Relaxed surfaces of Mg3Ni2 (P4/mbm)

Miller indices refer to the conventional cell with roughly a = 6.6 Å, c = 3.7 Å. A slab's termination, or an adsorbate's site, needn't be the most stable one. Unless it was free, the lattice is the bulk crystal's, which may come from another functional.

A (201) slab (30 Mg and 20 Ni atoms), relaxed in r2SCAN:
50
Lattice="6.4958 0 0 0 9.9953 0 0 0 25.4341" pbc="T T F"
Mg 0.028 2.109 7.019
Mg 3.22 7.107 7.019
Mg 5.294 4.772 7.459
Mg 4.45 9.769 7.459
Ni 4.056 2.225 7.986
Ni 5.688 7.222 7.986
Mg 2.19 4.238 8.098
Mg 1.058 9.236 8.098
Ni 1.862 1.631 8.597
Ni 1.385 6.629 8.597
Ni 5.882 1.159 9.255
Ni 3.862 6.157 9.255
Mg 4.321 3.589 10.039
Mg 5.422 8.586 10.039
Mg 3.441 0.761 10.229
Mg 6.303 5.758 10.229
Mg 1.013 2.895 10.646
Mg 2.235 7.893 10.646
Ni 0.983 0.233 10.721
Ni 2.265 5.23 10.721
Ni 5.669 4.187 12.148
Ni 4.075 9.185 12.148
Mg 5.492 1.465 12.302
Mg 4.252 6.462 12.302
Mg 3.248 3.663 12.717
Mg 0 8.661 12.717
Mg 2.244 0.864 13.132
Mg 1.004 5.861 13.132
Ni 0.827 3.139 13.286
Ni 2.421 8.137 13.286
Ni 4.23 2.096 14.713
Ni 5.513 7.093 14.713
Mg 5.483 4.431 14.788
Mg 4.26 9.429 14.788
Mg 0.193 1.568 15.206
Mg 3.055 6.565 15.206
Mg 2.175 3.738 15.396
Mg 1.073 8.735 15.396
Ni 2.634 1.169 16.18
Ni 0.614 6.167 16.18
Ni 5.11 0.697 16.838
Ni 4.633 5.695 16.838
Mg 4.306 3.088 17.336
Mg 5.438 8.086 17.336
Ni 0.808 0.104 17.449
Ni 2.44 5.101 17.449
Mg 1.202 2.555 17.975
Mg 2.046 7.552 17.975
Mg 3.276 0.219 18.415
Mg 6.467 5.217 18.415

A (102) slab (36 Mg and 24 Ni atoms), relaxed in r2SCAN with the first 23 atoms held:
60
Lattice="6.4958 0 0 0 13.5354 0 0 0 25.0283" pbc="T T F"
Mg 1.078 5.751 10.503
Ni 5.68 12.267 10.577
Mg 3.248 11.484 10.806
Ni 0.816 10.701 11.035
Mg 5.418 3.682 11.108
Mg 2.17 2.633 11.415
Ni 4.064 9.15 11.488
Mg 0 8.367 11.717
Ni 2.432 7.584 11.946
Mg 4.326 0.564 12.02
Mg 1.078 13.051 12.326
Ni 5.68 6.032 12.4
Mg 3.248 5.249 12.629
Ni 0.816 4.466 12.858
Mg 5.418 10.982 12.931
Mg 2.17 9.934 13.238
Ni 4.064 2.915 13.311
Mg 0 2.132 13.54
Ni 2.432 1.349 13.769
Mg 4.326 7.865 13.843
Mg 1.078 6.817 14.149
Ni 5.68 13.333 14.223
Mg 3.248 12.55 14.452
Mg 3.392 8.585 6.951
Mg 0.789 5.498 7.345
Mg 5.425 2.67 7.566
Mg 2.064 1.597 7.885
Ni 0.879 7.98 7.855
Ni 5.23 7.16 8.076
Ni 2.794 6.719 8.414
Mg 4.354 13.043 8.487
Mg 3.107 4.238 8.811
Mg 1.077 11.996 8.761
Ni 5.414 4.951 8.864
Ni 0.723 3.461 9.128
Mg 5.498 9.669 9.196
Ni 4.022 1.914 9.555
Mg 2.18 8.922 9.713
Mg 6.468 1.083 9.924
Ni 2.432 0.268 10.067
Mg 4.36 6.797 10.372
Mg 5.381 4.747 14.694
Ni 0.84 11.839 14.757
Mg 2.168 3.596 14.994
Ni 4.001 10.153 15.187
Mg 0.027 9.414 15.318
Mg 4.395 1.524 15.667
Ni 2.433 8.48 15.75
Mg 1.023 0.763 15.968
Ni 5.687 7.067 15.965
Ni 0.979 5.437 16.222
Ni 6.338 3.201 16.404
Mg 5.406 11.925 16.443
Mg 3.355 6.142 16.47
Ni 4.053 3.729 16.783
Mg 2.137 10.904 16.771
Mg 4.408 8.802 17.351
Ni 5.613 5.244 17.455
Mg 0.94 7.574 17.662
Mg 1.761 3.739 17.93

A (221) slab (36 Mg and 24 Ni atoms), relaxed in r2SCAN:
60
Lattice="9.1864 0 0 4.5932 8.8774 0 0 0 26.1211" pbc="T T F"
Mg 8.153 4.174 7.344
Ni 5.36 3.941 7.949
Mg 11.501 7.633 7.905
Mg 9.281 1.055 8.107
Mg 4.632 1.278 8.101
Ni 3.462 5.307 8.234
Ni 10.335 5.347 8.258
Mg 2.328 3.032 8.463
Mg 5.344 6.997 8.942
Mg 8.47 7.08 8.94
Ni 2.358 0.441 9.142
Ni 6.911 4.977 9.312
Mg 6.867 2.267 9.759
Ni 10.326 8.7 9.987
Ni 12.65 8.677 10.003
Mg 4.576 4.196 10.231
Mg 9.195 4.194 10.155
Mg 11.494 6.184 10.434
Ni 6.886 7.9 10.966
Mg 0.795 1.32 11.107
Mg 3.814 1.325 11.135
Ni 2.274 3.543 11.151
Mg 6.892 5.346 11.823
Mg 4.603 7.385 12.013
Mg 9.178 7.388 11.98
Ni 5.73 2.902 12.128
Ni 8.054 2.916 12.079
Mg 6.89 0.524 12.391
Mg 9.954 4.565 13.048
Ni 11.476 6.783 12.998
Ni 2.304 2.339 13.123
Mg 3.825 4.558 13.073
Mg 6.889 8.599 13.73
Ni 5.726 6.207 14.042
Ni 8.05 6.22 13.993
Mg 4.601 1.735 14.141
Mg 9.176 1.737 14.109
Mg 6.887 3.777 14.298
Ni 11.506 5.579 14.97
Mg 9.966 7.797 14.986
Mg 12.984 7.802 15.014
Ni 6.894 1.223 15.156
Mg 2.285 2.938 15.687
Mg 9.203 4.927 15.891
Mg 4.585 4.928 15.967
Ni 1.129 0.446 16.118
Ni 3.454 0.422 16.134
Mg 6.912 6.856 16.362
Ni 6.868 4.146 16.809
Ni 11.421 8.682 16.979
Mg 5.31 2.042 17.181
Mg 8.435 2.126 17.179
Mg 11.451 6.091 17.658
Ni 3.444 3.775 17.863
Ni 10.318 3.815 17.887
Mg 9.148 7.845 18.02
Mg 4.498 8.068 18.014
Mg 2.278 1.49 18.216
Ni 8.42 5.181 18.172
Mg 5.627 4.948 18.777

A (301) slab (36 Mg and 24 Ni atoms), relaxed in r2SCAN with the first 22 atoms held:
60
Lattice="6.4958 0 0 0 13.1166 0 0 0 26.0835" pbc="T T F"
Ni 4.064 3.787 10.922
Ni 0.816 7.887 11.399
Mg 4.326 1.199 11.627
Mg 0 3.383 11.631
Mg 2.17 5.567 11.635
Ni 5.68 11.995 11.863
Ni 2.432 2.979 12.34
Mg 1.078 0.658 12.576
Mg 5.418 9.407 12.567
Mg 3.248 11.591 12.571
Ni 4.064 7.087 12.803
Ni 0.816 11.187 13.28
Mg 4.326 4.499 13.508
Mg 0 6.683 13.512
Mg 2.17 8.866 13.516
Ni 5.68 2.178 13.744
Ni 2.432 6.279 14.221
Mg 5.418 12.707 14.448
Mg 3.248 1.774 14.453
Mg 1.078 3.958 14.457
Ni 4.064 10.387 14.684
Ni 0.816 1.37 15.161
Mg 6.058 10.058 7.609
Mg 4.754 7.075 7.78
Mg 2.464 11.532 8.081
Ni 3.751 9.246 8.321
Mg 3.254 4.626 8.527
Ni 5.713 4.929 8.721
Mg 1.091 6.765 8.792
Mg 5.406 2.474 8.868
Ni 1.55 9.186 8.866
Ni 4.102 0.223 9.278
Mg 0.06 12.979 9.53
Mg 2.244 2.047 9.733
Ni 1.115 4.314 9.687
Ni 5.767 8.615 9.712
Mg 4.444 10.905 9.998
Ni 2.349 12.67 10.506
Mg 3.251 8.222 10.592
Mg 5.412 6.119 10.813
Mg 1.023 10.461 10.838
Mg 4.271 7.813 15.246
Mg 2.164 12.155 15.271
Mg 0.003 10.052 15.492
Ni 5.597 5.604 15.577
Mg 1.196 7.369 16.085
Ni 4.363 0.844 16.396
Mg 5.492 3.111 16.35
Ni 2.519 9.659 16.371
Mg 3.308 5.295 16.553
Ni 0.854 4.934 16.805
Mg 2.158 2.683 17.215
Ni 4.797 9.087 17.218
Mg 4.339 11.508 17.292
Ni 2.466 0.228 17.363
Mg 0.006 0.531 17.557
Ni 0.503 9.028 17.763
Mg 5.712 6.741 18.002
Mg 1.506 11.199 18.303
Mg 2.811 8.215 18.475
